Relaxed structures: P63mc GaN(10-10) on Cmc21 Zn2PN3(100)

3 cells of GaN(10-10) on 2 of Zn2PN3(100), with [0001] along [010]; the film is strained by +4.9% and +3.1% in the plane and −2.1% along its normal. The learned potential PET-MAD placed the film on the substrate, for up to three pairs of terminations. DFT then relaxed up to 6 Å on each side of the interface, with the rest of the substrate held and the rest of the film rigid, and the same atoms of each slab alone.

The interface (42 Ga, 90 N, 16 P and 32 Zn atoms), relaxed in r2SCAN+rVV10:
180
Lattice="0 5.4378 0 -9.8398 0 0 0 0 50.4" pbc="T T F"
N -7.852 1.644 7.346
N -2.932 1.644 7.346
N -5.393 3.795 7.347
N -0.473 3.795 7.347
Zn -9.748 1.952 7.433
Zn -4.828 1.952 7.433
Zn -7.286 3.486 7.435
Zn -2.366 3.486 7.435
N -5.73 0.652 8.716
N -0.81 0.652 8.716
P -7.446 0.882 8.697
P -2.526 0.882 8.697
P -4.986 4.558 8.698
P -0.066 4.558 8.698
N -8.19 4.788 8.717
N -3.27 4.788 8.717
N -7.843 1.648 10.075
N -2.923 1.648 10.075
N -5.383 3.79 10.075
N -0.463 3.79 10.075
Zn -9.835 1.855 10.299
Zn -4.915 1.855 10.299
Zn -7.375 3.583 10.298
Zn -2.455 3.583 10.298
Zn -7.383 0.866 11.848
Zn -2.463 0.866 11.848
Zn -4.925 4.571 11.848
Zn -0.005 4.571 11.848
N -5.39 1.066 12.052
N -0.47 1.066 12.052
N -7.85 4.371 12.052
N -2.93 4.371 12.052
P -4.982 1.851 13.396
P -0.062 1.851 13.396
N -8.201 2.075 13.396
N -3.281 2.075 13.396
N -5.741 3.363 13.396
N -0.821 3.363 13.396
P -7.442 3.587 13.396
P -2.522 3.587 13.396
N -5.39 1.066 14.74
N -0.47 1.066 14.74
N -7.85 4.371 14.74
N -2.93 4.371 14.74
Zn -7.38 0.866 14.93
Zn -2.46 0.866 14.93
Zn -4.92 4.572 14.93
Zn -0.001 4.572 14.93
Zn -4.92 1.853 16.516
Zn -0.001 1.853 16.516
Zn -7.38 3.584 16.516
Zn -2.46 3.584 16.516
N -7.85 1.653 16.706
N -2.93 1.653 16.706
N -5.39 3.785 16.706
N -0.47 3.785 16.706
N -5.741 0.644 18.05
N -0.821 0.644 18.05
P -7.442 0.868 18.05
P -2.522 0.868 18.05
P -4.982 4.57 18.05
P -0.062 4.57 18.05
N -8.201 4.794 18.05
N -3.281 4.794 18.05
N -7.846 1.656 19.396
N -2.922 1.651 19.402
N -5.398 3.787 19.397
N -0.485 3.778 19.39
Zn -9.836 1.857 19.539
Zn -4.907 1.867 19.547
Zn -7.384 3.584 19.629
Zn -2.475 3.586 19.631
Zn -9.823 4.564 21.129
Zn -2.479 0.839 21.193
Zn -7.35 0.861 21.175
Zn -4.965 4.562 21.174
N -0.477 1.044 21.253
N -5.358 1.086 21.277
N -7.84 4.376 21.444
N -2.981 4.342 21.456
P -0.059 1.763 22.639
P -5.04 1.753 22.722
N -8.206 2.032 22.664
N -0.831 3.286 22.661
N -3.301 2.005 22.789
N -5.758 3.306 22.779
P -7.465 3.532 22.78
P -2.516 3.507 22.76
N -5.571 0.865 23.909
N -0.452 0.959 23.922
Zn -4.769 4.607 24.027
Zn -0.024 4.574 23.958
N -7.932 4.267 24.168
N -2.797 4.289 24.194
Zn -2.366 0.936 24.35
Zn -7.523 0.893 24.366
Ga -8.29 3.589 26.024
Ga -2.057 3.639 26.028
N -8.316 1.657 26.083
N -1.997 1.711 26.156
N -5.16 1.819 26.522
Ga -5.169 3.624 26.561
Ga -0.231 1.014 26.745
N -0.254 4.38 26.661
N -6.827 4.45 27.026
N -3.518 4.47 27.044
Ga -6.789 1.021 27.081
Ga -3.537 1.036 27.084
N -0.238 1.67 28.691
Ga -0.251 3.691 28.665
N -6.836 1.696 28.916
N -3.495 1.702 28.926
Ga -6.842 3.697 28.871
Ga -3.494 3.701 28.878
N -8.499 4.407 29.631
N -1.835 4.409 29.634
Ga -8.489 0.999 29.667
Ga -5.164 1.004 29.701
Ga -1.838 1.002 29.664
N -5.17 4.414 29.669
N -8.443 1.69 31.506
N -5.163 1.69 31.506
N -1.883 1.69 31.506
Ga -8.448 3.712 31.491
Ga -5.168 3.712 31.491
Ga -1.888 3.712 31.491
Ga -6.803 0.993 32.374
Ga -3.523 0.993 32.374
Ga -0.244 0.993 32.374
N -6.808 4.41 32.359
N -3.528 4.41 32.359
N -0.248 4.41 32.359
N -6.803 1.69 34.206
N -3.523 1.69 34.206
N -0.243 1.69 34.206
Ga -6.808 3.712 34.191
Ga -3.528 3.712 34.191
Ga -0.248 3.712 34.191
Ga -8.444 0.993 35.073
Ga -5.163 0.993 35.073
Ga -1.884 0.993 35.073
N -8.448 4.41 35.058
N -5.168 4.41 35.058
N -1.888 4.41 35.058
N -8.443 1.69 36.905
N -5.163 1.69 36.905
N -1.883 1.69 36.905
Ga -8.448 3.712 36.89
Ga -5.168 3.712 36.89
Ga -1.888 3.712 36.89
Ga -6.803 0.993 37.772
Ga -3.523 0.993 37.772
Ga -0.244 0.993 37.772
N -6.808 4.41 37.757
N -3.528 4.41 37.757
N -0.248 4.41 37.757
N -6.806 1.697 39.613
N -3.526 1.697 39.613
N -0.246 1.697 39.613
Ga -6.806 3.733 39.6
Ga -3.526 3.733 39.6
Ga -0.246 3.733 39.6
Ga -8.445 0.973 40.418
Ga -5.165 0.973 40.418
Ga -1.885 0.973 40.418
N -8.447 4.408 40.442
N -5.167 4.408 40.442
N -1.887 4.408 40.442
N -8.446 1.721 42.337
N -5.166 1.721 42.337
N -1.886 1.721 42.337
Ga -8.444 3.752 42.368
Ga -5.164 3.752 42.368
Ga -1.884 3.752 42.368
Ga -6.806 0.836 42.86
Ga -3.526 0.836 42.86
Ga -0.246 0.836 42.86
N -6.804 4.454 43.06
N -3.524 4.454 43.06
N -0.244 4.454 43.06

The strained slab of P63mc GaN(10-10) alone (42 Ga and 42 N atoms), relaxed in r2SCAN+rVV10:
84
Lattice="0 5.4378 0 -9.8398 0 0 0 0 30.24" pbc="T T F"
N -8.442 1.746 6.706
N -5.162 1.746 6.705
N -1.882 1.746 6.706
Ga -8.443 3.565 6.888
Ga -5.163 3.565 6.888
Ga -1.883 3.566 6.888
Ga -6.802 1.042 7.383
Ga -3.522 1.042 7.383
Ga -0.242 1.042 7.384
N -6.803 4.451 7.417
N -3.523 4.451 7.417
N -0.243 4.451 7.417
N -6.802 1.697 9.315
N -3.522 1.698 9.315
N -0.243 1.698 9.315
Ga -6.803 3.701 9.327
Ga -3.524 3.701 9.327
Ga -0.243 3.701 9.327
Ga -8.443 1.023 10.149
Ga -5.162 1.024 10.149
Ga -1.882 1.023 10.15
N -8.443 4.424 10.14
N -5.164 4.424 10.14
N -1.883 4.423 10.14
N -8.44 1.699 11.994
N -5.16 1.699 11.994
N -1.88 1.699 11.994
Ga -8.445 3.721 11.979
Ga -5.165 3.721 11.979
Ga -1.885 3.721 11.979
N -6.805 4.419 12.846
N -3.525 4.419 12.846
N -0.245 4.419 12.846
Ga -6.8 1.002 12.862
Ga -3.52 1.002 12.862
Ga -0.24 1.002 12.862
N -6.8 1.699 14.694
N -3.52 1.699 14.694
N -0.24 1.699 14.694
Ga -6.805 3.721 14.679
Ga -3.525 3.721 14.679
Ga -0.245 3.721 14.679
N -8.445 4.419 15.546
N -5.165 4.419 15.546
N -1.885 4.419 15.546
Ga -8.44 1.002 15.561
Ga -5.16 1.002 15.561
Ga -1.88 1.002 15.561
N -8.44 1.699 17.393
N -5.16 1.699 17.393
N -1.88 1.699 17.393
Ga -8.445 3.721 17.378
Ga -5.165 3.721 17.378
Ga -1.885 3.721 17.378
N -6.805 4.419 18.245
N -3.525 4.419 18.245
N -0.245 4.419 18.245
Ga -6.8 1.002 18.26
Ga -3.52 1.002 18.26
Ga -0.24 1.002 18.26
N -6.803 1.706 20.101
N -3.523 1.706 20.101
N -0.243 1.706 20.101
Ga -6.803 3.742 20.087
Ga -3.523 3.742 20.087
Ga -0.243 3.742 20.087
Ga -8.442 0.982 20.906
Ga -5.162 0.982 20.906
Ga -1.882 0.982 20.906
N -8.444 4.417 20.93
N -5.164 4.417 20.93
N -1.884 4.417 20.93
N -8.443 1.729 22.825
N -5.163 1.729 22.825
N -1.883 1.729 22.825
Ga -8.44 3.761 22.856
Ga -5.16 3.761 22.856
Ga -1.881 3.761 22.856
Ga -6.803 0.845 23.348
Ga -3.523 0.845 23.348
Ga -0.243 0.845 23.348
N -6.801 4.463 23.548
N -3.521 4.463 23.548
N -0.241 4.463 23.548
